Relaxed surfaces of BePo (P63mc)

Miller indices refer to the conventional cell with roughly a = 4.1 Å, c = 6.8 Å. A slab's termination, or an adsorbate's site, needn't be the most stable one. Unless it was free, the lattice is the bulk crystal's, which may come from another functional.

A (10-10) slab (8 Be and 8 Po atoms), relaxed in r2SCAN+rVV10:
16
Lattice="4.1193 0 0 0 6.7967 0 0 0 26.1914" pbc="T T F"
Po 2.06 2.6 6.978
Be 2.06 0.32 7.735
Be 0 3.256 8.284
Po 0 5.876 8.325
Po 0 2.497 10.714
Be 0 6.76 10.744
Be 2.06 3.344 11.895
Po 2.06 5.887 11.913
Po 2.06 2.488 14.279
Be 2.06 6.742 14.296
Be 0 3.362 15.448
Po 0 5.895 15.478
Po 0 2.478 17.866
Be 0 6.654 17.907
Be 2.06 3.718 18.456
Po 2.06 5.999 19.214

A (11-20) slab (14 Be and 14 Po atoms), relaxed in r2SCAN+rVV10:
28
Lattice="6.7967 0 0 0 7.1348 0 0 0 26.6579" pbc="T T F"
Po 2.535 1.271 6.994
Po 5.934 5.864 6.994
Be 0.221 0.817 7.673
Be 3.619 6.318 7.673
Be 3.341 2.322 9.146
Be 6.74 4.813 9.146
Po 5.894 2.403 9.208
Po 2.496 4.732 9.208
Po 2.497 1.188 11.262
Be 6.752 1.196 11.278
Be 3.353 5.939 11.278
Po 5.895 5.947 11.262
Be 3.354 2.37 13.329
Po 5.893 2.386 13.329
Po 2.494 4.749 13.329
Be 6.752 4.765 13.329
Po 2.497 1.188 15.396
Be 6.752 1.196 15.38
Be 3.353 5.939 15.38
Po 5.895 5.947 15.396
Po 5.894 2.403 17.45
Po 2.496 4.732 17.45
Be 3.341 2.322 17.512
Be 6.74 4.813 17.512
Be 0.221 0.817 18.985
Be 3.619 6.318 18.985
Po 2.535 1.271 19.664
Po 5.934 5.864 19.664

A (21-30) slab (16 Be and 16 Po atoms), relaxed in r2SCAN+rVV10:
32
Lattice="6.7967 0 0 0 10.8986 0 0 0 24.188" pbc="T T F"
Po 2.534 8.625 7.001
Po 5.925 6.124 7.474
Be 0.234 8.288 7.752
Be 3.609 6.7 8.056
Po 2.561 1.613 8.305
Po 5.848 10.128 8.925
Be 3.245 10.156 8.898
Be 0.271 1.373 9.033
Po 2.485 5.412 9.848
Be 6.731 5.5 9.785
Be 3.323 3.02 10.236
Po 5.882 3.138 10.283
Po 2.469 9.337 11.184
Be 6.723 9.344 11.215
Be 3.336 6.995 11.643
Po 5.88 7.002 11.654
Po 2.482 2.34 12.534
Be 6.734 2.347 12.544
Po 5.867 0.005 13.004
Be 3.324 10.897 12.973
Po 2.484 6.203 13.905
Be 6.721 6.321 13.952
Po 5.884 3.93 14.34
Be 3.333 3.842 14.403
Be 3.67 7.969 15.155
Po 2.449 10.113 15.263
Be 6.643 10.084 15.29
Po 5.959 7.729 15.883
Be 0.21 2.642 16.132
Be 3.632 1.053 16.436
Po 2.526 3.218 16.714
Po 5.932 0.717 17.187

A (10-10) slab (12 Be and 12 Po atoms), relaxed in r2SCAN+rVV10 with the first 8 atoms held:
24
Lattice="4.1193 0 0 0 6.7967 0 0 0 33.3262" pbc="T T F"
Po 2.06 2.537 14.285
Be 2.06 6.795 14.285
Be 0 3.397 15.474
Po 0 5.935 15.474
Po 0 2.537 17.852
Be 0 6.795 17.852
Be 2.06 3.397 19.041
Po 2.06 5.935 19.041
Po 2.06 2.633 6.982
Be 2.06 0.353 7.74
Be 0 3.29 8.289
Po 0 5.912 8.327
Be 0 0.002 10.739
Po 0 2.538 10.717
Be 2.06 3.383 11.902
Po 2.06 5.927 11.912
Po 2.06 2.529 21.415
Be 2.06 6.781 21.424
Be 0 3.401 22.588
Po 0 5.936 22.609
Po 0 2.513 24.999
Be 0 6.688 25.037
Be 2.06 3.751 25.586
Po 2.06 6.032 26.344

A (11-20) slab (20 Be and 20 Po atoms), relaxed in r2SCAN+rVV10 with the first 16 atoms held:
40
Lattice="6.7967 0 0 0 7.1348 0 0 0 32.8369" pbc="T T F"
Be 3.397 2.378 13.329
Po 5.935 2.378 13.329
Po 2.537 4.757 13.329
Be 6.795 4.757 13.329
Po 2.537 1.189 15.389
Be 6.795 1.189 15.389
Be 3.397 5.946 15.389
Po 5.935 5.946 15.389
Be 3.397 2.378 17.448
Po 5.935 2.378 17.448
Po 2.537 4.757 17.448
Be 6.795 4.757 17.448
Po 2.537 1.189 19.508
Be 6.795 1.189 19.508
Be 3.397 5.946 19.508
Po 5.935 5.946 19.508
Po 2.561 1.271 6.993
Po 5.959 5.863 6.993
Be 0.247 0.816 7.673
Be 3.646 6.319 7.673
Be 3.369 2.321 9.144
Be 6.768 4.813 9.144
Po 5.922 2.402 9.208
Po 2.524 4.733 9.208
Po 2.531 1.192 11.263
Be 6.786 1.191 11.274
Be 3.387 5.944 11.274
Po 5.929 5.943 11.263
Be 3.387 2.376 21.563
Po 5.929 2.376 21.573
Po 2.531 4.759 21.573
Be 6.786 4.759 21.563
Po 2.524 1.165 23.629
Po 5.922 5.97 23.629
Be 6.768 1.246 23.693
Be 3.369 5.889 23.693
Be 3.646 2.751 25.163
Be 0.247 4.383 25.163
Po 5.959 2.296 25.844
Po 2.561 4.839 25.844

A (21-30) slab (24 Be and 24 Po atoms), relaxed in r2SCAN+rVV10 with the first 16 atoms held:
48
Lattice="6.7967 0 0 0 10.8986 0 0 0 29.5814" pbc="T T F"
Po 2.537 2.335 12.543
Be 6.795 2.335 12.543
Be 3.397 0 12.993
Po 5.935 0 12.993
Po 2.537 6.228 13.892
Be 6.795 6.228 13.892
Be 3.397 3.892 14.341
Po 5.935 3.892 14.341
Po 2.537 10.12 15.24
Be 6.795 10.12 15.24
Be 3.397 7.785 15.69
Po 5.935 7.785 15.69
Po 2.537 3.114 16.589
Be 6.795 3.114 16.589
Be 3.397 0.778 17.038
Po 5.935 0.778 17.038
Po 2.571 8.623 7.005
Po 5.961 6.121 7.468
Be 0.271 8.285 7.754
Be 3.645 6.695 8.057
Po 2.601 1.613 8.31
Po 5.888 10.125 8.929
Be 3.281 10.155 8.902
Be 0.31 1.372 9.034
Be 6.772 5.493 9.775
Po 2.525 5.413 9.852
Be 3.363 3.022 10.241
Po 5.923 3.135 10.289
Po 2.525 9.345 11.192
Be 6.783 9.333 11.208
Be 3.38 7.004 11.645
Po 5.924 6.996 11.642
Po 2.526 7.016 17.939
Be 6.779 7.008 17.936
Be 3.385 4.68 18.373
Po 5.924 4.668 18.389
Be 6.762 0.092 19.34
Po 2.525 10.877 19.292
Po 5.924 8.6 19.729
Be 3.374 8.519 19.806
Be 3.708 1.742 20.548
Po 2.49 3.888 20.653
Be 6.68 3.857 20.68
Po 5.999 1.501 21.272
Be 0.247 7.317 21.525
Be 3.67 5.728 21.827
Po 2.562 7.892 22.113
Po 5.97 5.389 22.576
